Relaxed structures from a DFT study of interstitial H near the interface of SiO2 on Si(001) (model 2)

They can include metastable forms and reference structures, such as a clean host or a free molecule. Learned potentials proposed many of the starting structures, and made any amorphous part.

A periodic cell (H7O84Si167, charge +1), relaxed in r2SCAN:
258
Lattice="12.1738 0 0 0 12.1738 0 0.0833 -0.0539 29.9199" pbc="T T T"
H 0.006 8.199 0.051
Si 9.195 6.928 0.19
O 7.858 8.027 0.421
Si 7.032 10.831 0.547
Si 4.106 5.259 0.664
Si 0.945 0.435 0.807
O 3.869 6.816 1.042
H 3.518 1.237 1.123
Si 10.025 3.082 1.061
Si 11.234 7.793 1.103
O 2.038 11.436 1.138
Si 4.9 1.774 1.223
Si 0.018 4.114 1.197
O 8.523 5.852 1.172
Si 10.911 11.702 1.253
O 2.978 9.11 1.872
Si 7.267 8.931 1.987
Si 6.13 0.085 2.246
Si 1.126 2.354 2.291
Si 8.717 4.638 2.279
Si 4.729 3.772 2.373
Si 3.524 7.658 2.398
Si 2.505 10.573 2.447
Si 9.902 1.215 2.469
Si 12.06 6.064 2.47
Si 10.995 9.702 2.451
Si 5.562 7.989 3.511
Si 7.933 0.675 3.641
Si 6.727 4.264 3.552
Si 9.051 9.172 3.602
Si 4.335 11.501 3.623
Si 2.949 3.014 3.68
Si 1.799 6.678 3.708
Si 10.295 5.437 3.848
Si 0.637 10.231 3.831
Si 11.644 1.82 3.869
Si 6.133 6.122 4.907
Si 3.667 1.173 4.98
Si 7.303 2.477 5.009
Si 9.638 7.334 5.048
Si 4.934 9.723 5.021
Si 8.483 10.989 5.003
Si 2.39 4.841 5.058
Si 0.043 12.113 5.125
Si 10.987 3.643 5.183
Si 1.216 8.432 5.165
Si 4.286 5.482 6.316
Si 1.887 0.565 6.421
Si 5.479 1.828 6.359
Si 9.112 3.033 6.435
Si 7.855 6.704 6.413
Si 11.499 7.888 6.435
Si 3.096 9.09 6.405
Si 6.704 10.357 6.405
Si 10.332 11.531 6.396
Si 0.626 4.269 6.503
Si 6.092 0.009 7.742
Si 4.88 3.66 7.724
Si 9.732 1.184 7.762
Si 1.252 2.395 7.783
Si 8.5 4.871 7.773
Si 12.139 6.089 7.824
Si 3.676 7.272 7.752
Si 7.277 8.531 7.774
Si 10.934 9.726 7.783
Si 2.48 10.92 7.775
Si 7.917 0.579 9.116
Si 11.581 1.77 9.12
Si 3.068 3.035 9.125
Si 6.686 4.248 9.132
Si 1.829 6.714 9.128
Si 5.462 7.916 9.137
Si 9.107 9.118 9.13
Si 0.619 10.329 9.116
Si 4.29 11.567 9.124
Si 10.317 5.459 9.162
Si 3.669 1.199 10.498
Si 7.287 2.386 10.471
Si 10.94 3.593 10.466
Si 2.438 4.871 10.463
Si 6.096 6.097 10.482
Si 9.723 7.314 10.496
Si 1.222 8.534 10.512
Si 4.867 9.754 10.497
Si 8.524 10.942 10.497
Si 12.193 12.129 10.514
Si 9.116 2.955 11.819
Si 0.598 4.244 11.792
Si 4.27 5.479 11.821
Si 6.694 10.363 11.849
Si 1.858 0.561 11.878
Si 5.485 1.787 11.873
Si 7.908 6.727 11.857
Si 11.542 7.935 11.859
Si 3.041 9.183 11.872
Si 10.362 11.498 11.875
Si 1.248 2.435 13.143
Si 8.498 4.82 13.096
Si 12.119 6.064 13.133
Si 3.684 7.331 13.146
Si 9.71 1.13 13.215
Si 4.901 3.653 13.18
Si 7.348 8.595 13.226
Si 10.977 9.716 13.328
Si 6.033 12.121 13.27
Si 2.428 10.94 13.354
Si 1.797 6.731 14.382
Si 11.598 1.788 14.454
Si 3.08 3.032 14.504
Si 6.738 4.261 14.532
Si 10.269 5.421 14.469
Si 5.514 7.953 14.515
Si 7.87 0.51 14.603
Si 9.133 9.159 14.71
Si 0.596 10.34 14.77
Si 4.265 11.496 14.755
Si 2.539 4.975 15.694
Si 10.969 3.593 15.779
Si 6.349 6.195 15.82
Si 7.396 2.437 15.854
Si 9.399 7.105 15.877
Si 12.147 0.137 16.021
Si 3.663 1.277 15.967
Si 1.154 8.341 15.975
Si 4.856 9.563 16.119
Si 8.486 10.977 16.164
O 7.864 6.646 16.438
Si 0.607 4.475 16.954
Si 4.218 6.024 17.035
Si 11.483 7.281 17.136
Si 5.563 1.98 17.202
Si 9.35 2.594 17.185
Si 10.1 0.267 17.255
Si 1.791 0.899 17.349
Si 3.207 8.216 17.291
Si 6.745 9.947 17.547
O 12.121 5.846 17.604
O 5.309 3.322 18.086
H 2.159 11.94 18.235
O 6.029 0.839 18.253
Si 1.45 2.987 18.514
O 11.332 8.08 18.536
O 9.135 3.364 18.644
Si 4.258 4.389 18.704
O 2.996 8.527 18.895
O 2.88 3.593 19.04
Si 6.02 11.598 19.021
O 9.888 10.158 19.184
O 8.828 7.833 19.424
Si 7.274 8.379 19.352
Si 10.483 11.646 19.414
O 6.246 7.109 19.492
Si 10.233 8.637 19.557
O 4.526 11.369 19.619
O 0.46 2.909 19.796
O 12.054 11.659 19.871
O 4.864 4.925 20.105
Si 8.894 3.204 20.241
O 7.059 11.688 20.268
O 7.882 1.976 20.503
Si 2.932 8.328 20.502
H 7.052 9.19 20.571
O 9.643 0.07 20.669
Si 5.368 6.358 20.651
O 2.324 0.03 20.805
O 1.434 7.907 20.942
Si 8.111 0.466 21.031
O 10.299 2.889 20.973
O 8.225 4.5 20.957
O 4.063 7.264 20.997
O 10.96 8.654 20.991
Si 3.649 11.27 20.969
Si 11.884 2.736 21.207
O 3.235 9.736 21.218
Si 0.749 12.091 21.182
Si 12.19 7.896 21.721
O 0.149 1.291 21.782
O 11.713 6.356 21.797
O 6.299 6 21.939
O 4.553 11.72 22.225
O 0.127 3.832 22.304
Si 7.334 4.791 22.29
O 0.669 10.961 22.31
H 7.923 0.352 22.48
O 6.581 3.422 22.753
Si 12.022 5.275 22.942
O 0.113 8.607 23.188
O 8.263 5.228 23.553
Si 12.229 10.183 23.565
O 1.172 5.783 23.699
Si 4.593 0 23.766
O 4.966 1.565 23.765
O 10.72 10.736 23.794
O 10.837 5.302 24.031
Si 6.113 2.637 24.09
O 3.136 11.907 24.423
Si 9.433 4.785 24.582
O 5.693 11.369 24.627
O 9.554 3.173 24.702
O 7.335 1.842 24.818
O 8.207 10.667 24.771
O 0.966 10.46 24.887
O 3.273 5.274 25.004
O 5.696 6.336 25.017
O 6.383 8.86 25.006
Si 9.734 11.104 25.018
O 5.492 3.732 25.098
O 9.685 0.545 25.23
Si 1.681 5.418 25.17
Si 8.84 1.916 25.417
Si 6.737 10.397 25.353
Si 4.769 5.1 25.507
Si 2.389 10.961 25.489
O 1.024 3.985 25.597
Si 6.09 7.596 25.944
O 3.333 9.701 25.881
O 9.179 5.447 26.05
O 1.285 6.632 26.179
O 10.294 10.185 26.229
O 2.938 2.435 26.558
O 0.472 1.557 26.8
Si 1.406 2.908 26.752
O 7.397 7.252 26.857
O 2.15 11.729 26.891
O 8.763 2.249 26.999
O 4.874 7.907 26.963
O 6.679 10.556 26.993
O 4.724 5.158 27.127
H 3.653 2.652 27.166
Si 8.288 5.968 27.281
Si 3.733 8.994 27.287
O 12.01 8.507 27.5
Si 1.091 7.435 27.57
Si 11.127 9.884 27.564
Si 0.908 0.233 27.661
O 7.305 4.774 27.774
O 2.423 8.299 27.927
O 11.996 11.221 27.86
O 5.406 2.917 28.092
O 1.16 3.688 28.134
Si 5.76 4.503 28.16
O 5.471 0.304 28.268
O 4.416 10.051 28.329
Si 5.812 10.887 28.346
O 9.296 0.179 28.479
Si 8.866 1.744 28.51
O 9.216 6.453 28.546
O 0.91 6.281 28.714
O 9.99 9.797 28.762
Si 5.849 1.677 29.047
O 1.278 0.755 29.156
O 7.447 1.809 29.279
Si 1.315 4.793 29.278
O 9.848 2.694 29.375
O 5.501 5.136 29.617
H 7.693 8.488 29.556
Si 9.418 11.136 29.574
O 2.883 4.735 29.746

A periodic cell (H7O84Si167, net moment 1 μB), relaxed in r2SCAN:
258
Lattice="12.1738 0 0 0 12.1738 0 0.0833 -0.0539 29.9199" pbc="T T T"
Si 8.95 6.806 0.205
Si 7.044 10.709 0.534
Si 4.11 5.254 0.668
O 7.753 7.781 0.729
Si 0.944 0.415 0.82
O 8.497 5.398 0.86
Si 11.019 7.734 1.037
H 10.037 9.018 1.05
H 3.544 1.209 1.135
Si 10.072 2.982 1.102
O 3.891 6.806 1.073
Si 4.929 1.74 1.223
Si 0.009 4.112 1.224
O 2.058 11.437 1.16
Si 10.937 11.617 1.25
O 2.992 9.11 1.892
Si 7.315 8.803 1.952
Si 6.172 0.031 2.21
Si 8.706 4.531 2.244
Si 1.136 2.349 2.296
Si 4.742 3.748 2.362
Si 3.545 7.66 2.422
Si 9.942 1.117 2.478
Si 12.028 6.093 2.468
Si 11.039 9.676 2.522
Si 2.536 10.578 2.467
Si 5.585 8.006 3.531
Si 7.946 0.649 3.636
Si 6.726 4.254 3.556
Si 9.05 9.171 3.628
Si 4.375 11.501 3.623
Si 2.96 3.013 3.679
Si 1.785 6.697 3.701
Si 10.244 5.468 3.809
Si 11.654 1.815 3.874
Si 0.692 10.263 3.887
Si 6.128 6.122 4.907
Si 3.683 1.17 4.978
Si 7.311 2.46 5
Si 2.386 4.85 5.044
Si 4.942 9.719 5.035
Si 8.504 10.982 5.021
Si 10.963 3.663 5.145
Si 9.638 7.346 5.064
Si 1.234 8.437 5.19
Si 0.063 12.136 5.162
Si 4.286 5.482 6.313
Si 1.91 0.582 6.44
Si 5.489 1.825 6.36
Si 9.114 3.033 6.428
Si 7.854 6.7 6.418
Si 11.506 7.888 6.442
Si 3.112 9.096 6.424
Si 6.715 10.358 6.415
Si 10.342 11.541 6.411
Si 0.612 4.276 6.478
Si 6.101 0.01 7.749
Si 4.883 3.661 7.72
Si 9.743 1.195 7.768
Si 1.256 2.415 7.781
Si 8.503 4.869 7.773
Si 12.147 6.089 7.823
Si 3.687 7.271 7.761
Si 7.282 8.529 7.78
Si 10.942 9.73 7.789
Si 2.488 10.926 7.787
Si 7.925 0.587 9.119
Si 11.589 1.781 9.123
Si 3.072 3.047 9.127
Si 6.689 4.25 9.132
Si 1.837 6.714 9.13
Si 5.47 7.916 9.146
Si 9.113 9.12 9.132
Si 0.625 10.335 9.123
Si 4.298 11.572 9.132
Si 10.323 5.461 9.16
Si 3.671 1.207 10.499
Si 7.291 2.391 10.474
Si 10.948 3.6 10.471
Si 2.448 4.879 10.47
Si 6.105 6.099 10.487
Si 9.73 7.316 10.496
Si 1.229 8.536 10.513
Si 4.874 9.757 10.503
Si 8.53 10.947 10.497
Si 12.198 12.136 10.517
Si 9.12 2.962 11.821
Si 0.605 4.25 11.796
Si 4.278 5.485 11.828
Si 1.862 0.566 11.881
Si 5.487 1.793 11.875
Si 7.916 6.73 11.86
Si 11.548 7.939 11.859
Si 3.046 9.186 11.875
Si 6.701 10.369 11.851
Si 10.366 11.505 11.877
Si 1.251 2.441 13.146
Si 8.504 4.825 13.101
Si 12.126 6.071 13.136
Si 9.713 1.136 13.216
Si 4.906 3.658 13.184
Si 3.691 7.337 13.151
Si 7.355 8.6 13.228
Si 10.982 9.721 13.328
Si 6.036 12.127 13.27
Si 2.432 10.945 13.356
Si 1.803 6.737 14.385
Si 11.6 1.794 14.455
Si 3.084 3.036 14.506
Si 6.744 4.267 14.535
Si 10.274 5.428 14.472
Si 5.521 7.959 14.519
Si 7.872 0.518 14.605
Si 9.139 9.165 14.713
Si 0.6 10.345 14.771
Si 4.269 11.5 14.756
Si 2.543 4.979 15.695
Si 10.971 3.599 15.781
Si 6.355 6.201 15.824
Si 7.4 2.444 15.858
Si 9.405 7.111 15.88
Si 12.148 0.142 16.021
Si 3.667 1.28 15.967
Si 1.157 8.347 15.978
Si 4.86 9.568 16.122
Si 8.489 10.984 16.164
O 7.87 6.652 16.444
Si 0.611 4.479 16.952
Si 4.221 6.029 17.035
Si 11.488 7.283 17.139
Si 5.566 1.984 17.203
Si 9.352 2.604 17.19
Si 10.101 0.277 17.254
Si 1.794 0.901 17.347
Si 3.21 8.221 17.292
Si 6.749 9.952 17.548
O 12.127 5.849 17.607
O 5.309 3.326 18.089
H 2.162 11.942 18.234
O 6.032 0.845 18.256
Si 1.452 2.988 18.51
O 11.335 8.077 18.541
O 9.137 3.375 18.65
Si 4.257 4.394 18.702
O 2.997 8.531 18.897
O 2.88 3.596 19.04
Si 6.024 11.602 19.022
O 9.898 10.164 19.174
O 8.83 7.844 19.43
Si 7.275 8.385 19.356
Si 10.485 11.655 19.41
O 6.25 7.112 19.496
Si 10.237 8.645 19.558
O 4.528 11.37 19.615
O 0.457 2.907 19.789
O 12.057 11.677 19.863
O 4.859 4.931 20.103
Si 8.897 3.208 20.248
O 7.06 11.691 20.271
O 7.886 1.977 20.5
Si 2.934 8.334 20.505
H 7.049 9.195 20.574
O 9.644 0.068 20.669
Si 5.369 6.36 20.653
O 2.329 0.038 20.796
O 1.436 7.913 20.944
Si 8.113 0.469 21.034
O 10.303 2.885 20.974
O 8.231 4.5 20.973
O 4.066 7.27 20.996
O 10.965 8.671 20.99
Si 3.653 11.277 20.968
Si 11.889 2.741 21.205
O 3.238 9.743 21.217
Si 0.754 12.099 21.176
Si 12.19 7.906 21.724
O 0.16 1.3 21.782
O 11.705 6.368 21.786
O 6.297 5.994 21.937
O 4.559 11.729 22.219
O 0.135 3.848 22.287
Si 7.325 4.783 22.301
O 0.674 10.959 22.292
H 7.926 0.358 22.483
O 6.579 3.405 22.746
Si 11.998 5.284 22.935
O 0.112 8.618 23.187
O 8.227 5.222 23.579
Si 12.218 10.199 23.553
O 1.123 5.805 23.719
O 10.704 10.752 23.743
Si 4.592 0.009 23.764
O 4.954 1.575 23.756
O 10.794 5.29 23.994
Si 6.106 2.638 24.096
O 3.134 11.906 24.408
Si 9.411 4.772 24.595
O 5.706 11.399 24.62
O 9.539 3.158 24.695
O 8.2 10.619 24.746
O 7.318 1.849 24.843
O 5.559 6.35 24.937
O 6.296 8.876 24.93
O 0.948 10.495 24.873
O 3.209 5.185 24.972
Si 9.72 11.087 24.984
O 5.484 3.744 25.084
O 9.652 0.525 25.204
Si 1.633 5.401 25.182
Si 6.721 10.382 25.332
Si 8.832 1.906 25.43
Si 4.708 5.086 25.482
Si 2.374 10.98 25.485
O 0.938 3.986 25.608
Si 6.018 7.595 25.856
O 3.297 9.71 25.881
O 9.188 5.427 26.061
O 1.298 6.616 26.205
O 10.329 10.172 26.166
O 2.895 2.477 26.526
O 7.357 7.223 26.677
O 0.434 1.571 26.831
Si 1.361 2.924 26.765
O 4.843 7.905 26.921
O 2.142 11.771 26.873
O 8.806 2.224 27.012
O 6.675 10.522 26.965
O 4.665 5.147 27.1
H 3.603 2.618 27.164
Si 8.225 5.984 27.234
Si 3.724 9 27.282
O 12.022 8.512 27.471
Si 11.126 9.882 27.529
Si 1.091 7.439 27.587
Si 0.895 0.239 27.667
O 7.24 4.772 27.687
O 11.994 11.219 27.832
O 2.422 8.304 27.939
O 5.366 2.897 28.077
O 1.151 3.713 28.146
Si 5.714 4.489 28.125
O 5.522 0.279 28.262
O 4.42 10.053 28.311
Si 5.845 10.851 28.349
O 9.273 0.157 28.523
Si 8.877 1.727 28.534
O 9.06 6.533 28.511
O 0.901 6.301 28.745
O 9.976 9.797 28.686
Si 5.854 1.668 29.033
O 1.278 0.736 29.165
O 7.444 1.86 29.264
Si 1.299 4.806 29.305
O 9.875 2.649 29.409
O 5.471 5.123 29.583
Si 9.398 11.07 29.578
O 2.863 4.747 29.776
H 12.017 8.158 29.911

A periodic cell (H7O84Si167, charge -1), relaxed in r2SCAN:
258
Lattice="12.1738 0 0 0 12.1738 0 0.0833 -0.0539 29.9199" pbc="T T T"
H 8.25 10.906 0.02
H 12.143 8.176 0.055
Si 9.057 7.079 0.258
O 7.906 8.175 0.614
Si 4.078 5.235 0.683
Si 1.011 0.415 0.815
Si 5.715 10.361 0.833
H 3.54 1.285 1.012
Si 10.015 3.087 1.068
O 8.491 5.78 1.054
O 3.777 6.77 1.089
Si 11.185 7.797 1.112
Si 4.94 1.731 1.249
Si 0.013 4.115 1.223
O 2.094 11.423 1.173
Si 11.002 11.685 1.258
Si 7.208 8.927 1.93
O 2.815 9.031 1.982
Si 8.688 4.668 2.24
Si 1.135 2.347 2.297
Si 6.011 12.137 2.301
Si 9.891 1.181 2.425
Si 4.724 3.739 2.379
Si 12.044 6.082 2.479
Si 3.502 7.625 2.458
Si 10.989 9.696 2.483
Si 2.51 10.556 2.497
Si 5.57 7.968 3.524
Si 7.894 0.637 3.584
Si 6.711 4.274 3.557
Si 8.992 9.212 3.584
Si 2.943 3.001 3.704
Si 4.272 11.512 3.727
Si 11.616 1.81 3.847
Si 10.257 5.468 3.832
Si 1.772 6.657 3.752
Si 0.618 10.249 3.855
Si 6.086 6.115 4.934
Si 7.288 2.449 4.971
Si 9.609 7.377 5.03
Si 4.904 9.686 5.038
Si 8.47 10.999 5.009
Si 3.609 1.173 5.054
Si 2.363 4.82 5.086
Si 12.18 12.123 5.145
Si 10.947 3.648 5.153
Si 1.189 8.436 5.184
Si 4.262 5.462 6.343
Si 5.467 1.829 6.363
Si 9.08 3.028 6.42
Si 7.837 6.706 6.406
Si 11.466 7.89 6.44
Si 3.071 9.083 6.427
Si 6.681 10.356 6.402
Si 10.295 11.545 6.413
Si 1.828 0.581 6.469
Si 0.581 4.256 6.505
Si 6.072 0.005 7.744
Si 4.864 3.649 7.741
Si 9.708 1.197 7.773
Si 1.204 2.404 7.818
Si 8.485 4.875 7.763
Si 12.114 6.09 7.824
Si 3.651 7.264 7.768
Si 7.261 8.532 7.773
Si 10.91 9.732 7.789
Si 2.449 10.918 7.79
Si 7.893 0.583 9.122
Si 3.045 3.032 9.137
Si 6.674 4.253 9.135
Si 1.805 6.707 9.137
Si 5.446 7.916 9.14
Si 9.085 9.12 9.136
Si 0.592 10.328 9.129
Si 4.267 11.57 9.129
Si 11.543 1.778 9.15
Si 10.296 5.459 9.165
Si 3.646 1.197 10.508
Si 7.269 2.391 10.478
Si 10.916 3.603 10.487
Si 2.421 4.871 10.474
Si 6.084 6.101 10.487
Si 9.708 7.317 10.501
Si 1.202 8.531 10.519
Si 4.85 9.755 10.5
Si 8.505 10.946 10.502
Si 12.17 12.129 10.528
Si 9.094 2.961 11.834
Si 0.582 4.247 11.805
Si 4.257 5.483 11.826
Si 1.839 0.56 11.889
Si 5.465 1.791 11.878
Si 7.894 6.73 11.864
Si 11.526 7.934 11.868
Si 3.025 9.183 11.877
Si 6.676 10.366 11.854
Si 10.342 11.498 11.886
Si 8.484 4.827 13.109
Si 12.109 6.069 13.146
Si 9.696 1.133 13.223
Si 1.234 2.438 13.152
Si 4.887 3.658 13.186
Si 3.672 7.334 13.152
Si 7.335 8.599 13.231
Si 10.966 9.717 13.337
Si 6.017 12.126 13.274
Si 2.415 10.94 13.364
Si 1.789 6.736 14.395
Si 11.585 1.79 14.461
Si 3.068 3.037 14.511
Si 6.724 4.269 14.539
Si 10.258 5.425 14.482
Si 5.503 7.956 14.522
Si 7.854 0.514 14.606
Si 9.124 9.158 14.715
Si 0.585 10.342 14.782
Si 4.253 11.5 14.764
Si 2.532 4.978 15.705
Si 10.962 3.595 15.788
Si 6.339 6.201 15.829
Si 7.386 2.443 15.855
Si 9.39 7.11 15.889
Si 12.139 0.142 16.03
Si 3.655 1.285 15.975
Si 1.149 8.345 15.991
Si 4.847 9.565 16.128
Si 8.479 10.979 16.159
O 7.854 6.651 16.455
Si 0.602 4.473 16.963
Si 4.212 6.03 17.045
Si 11.479 7.279 17.144
Si 10.084 0.274 17.25
Si 5.558 1.988 17.204
Si 9.337 2.6 17.188
Si 3.202 8.22 17.311
Si 1.785 0.908 17.36
Si 6.747 9.946 17.541
O 12.111 5.842 17.613
O 5.316 3.329 18.098
H 2.163 11.946 18.239
O 6.027 0.845 18.253
Si 1.456 2.998 18.53
O 9.121 3.371 18.648
O 11.342 8.066 18.554
Si 4.268 4.4 18.714
O 2.997 8.524 18.919
O 2.891 3.601 19.048
Si 6.028 11.598 19.007
O 9.932 10.162 19.189
O 8.837 7.854 19.442
Si 7.281 8.39 19.355
Si 10.491 11.666 19.401
O 6.261 7.113 19.495
Si 10.253 8.64 19.573
O 4.532 11.354 19.596
O 0.488 2.94 19.83
O 12.071 11.726 19.825
O 4.879 4.934 20.115
Si 8.9 3.2 20.247
O 7.072 11.688 20.25
O 7.881 1.978 20.51
Si 2.952 8.332 20.529
H 7.046 9.2 20.572
O 9.648 0.069 20.663
Si 5.395 6.362 20.664
O 2.351 0.031 20.806
O 10.31 2.843 20.947
Si 8.116 0.463 21.028
O 8.274 4.507 20.978
O 4.09 7.27 21.013
O 1.457 7.914 20.983
O 10.978 8.645 21.006
Si 3.683 11.275 20.966
Si 11.889 2.732 21.224
O 3.267 9.743 21.235
Si 0.767 12.1 21.154
O 0.182 1.291 21.788
O 11.736 6.361 21.84
Si 12.207 7.901 21.758
O 6.345 6.01 21.937
O 0.643 10.92 22.221
O 4.63 11.742 22.181
O 0.072 3.823 22.339
Si 7.385 4.811 22.317
H 7.924 0.334 22.474
O 6.631 3.439 22.757
Si 12.037 5.276 22.988
O 0.113 8.629 23.215
Si 12.199 10.224 23.526
O 8.314 5.261 23.572
Si 4.649 0.005 23.736
O 5.019 1.573 23.74
O 1.238 5.724 23.685
O 10.684 10.774 23.706
Si 6.178 2.629 24.09
O 10.876 5.347 24.096
O 3.167 11.896 24.317
O 5.722 11.377 24.621
O 9.58 3.222 24.743
Si 9.461 4.837 24.65
O 7.408 1.812 24.765
O 0.925 10.601 24.822
O 8.231 10.709 24.826
O 3.354 5.176 24.969
O 5.721 6.321 24.981
O 6.405 8.888 24.975
Si 9.769 11.135 24.997
O 5.602 3.712 25.125
Si 1.766 5.326 25.147
O 9.758 0.578 25.204
Si 8.887 1.931 25.425
Si 6.754 10.414 25.399
Si 2.397 10.982 25.4
Si 4.843 5.066 25.525
O 1.086 3.9 25.552
O 3.204 9.615 25.717
Si 6.098 7.605 25.893
O 9.203 5.506 26.104
O 10.418 10.199 26.141
O 1.378 6.516 26.168
O 3.012 2.555 26.592
O 0.541 1.519 26.811
Si 1.44 2.888 26.773
O 7.392 7.281 26.804
O 2.284 11.791 26.793
O 4.837 7.906 26.852
O 8.761 2.24 27
O 6.669 10.576 27.019
O 4.803 5.137 27.137
Si 3.685 8.987 27.147
H 3.623 2.377 27.311
Si 8.308 6.066 27.342
O 12.07 8.412 27.335
Si 11.274 9.826 27.45
Si 1.138 7.358 27.528
Si 1.033 0.192 27.639
O 7.361 4.848 27.848
O 12.207 11.111 27.761
O 2.44 8.256 27.867
O 1.104 3.681 28.125
O 4.291 10.148 28.071
O 5.579 2.915 28.171
Si 5.825 4.515 28.214
O 5.434 0.324 28.256
O 9.621 0.224 28.387
Si 5.728 10.878 28.373
Si 8.967 1.702 28.499
O 9.187 6.632 28.582
O 0.929 6.255 28.707
O 10.207 9.769 28.669
O 1.372 0.693 29.145
Si 5.951 1.618 29.088
O 7.561 1.566 29.277
Si 1.308 4.766 29.289
O 9.842 2.75 29.368
Si 9.692 11.13 29.438
O 5.482 5.16 29.647
O 2.884 4.681 29.726
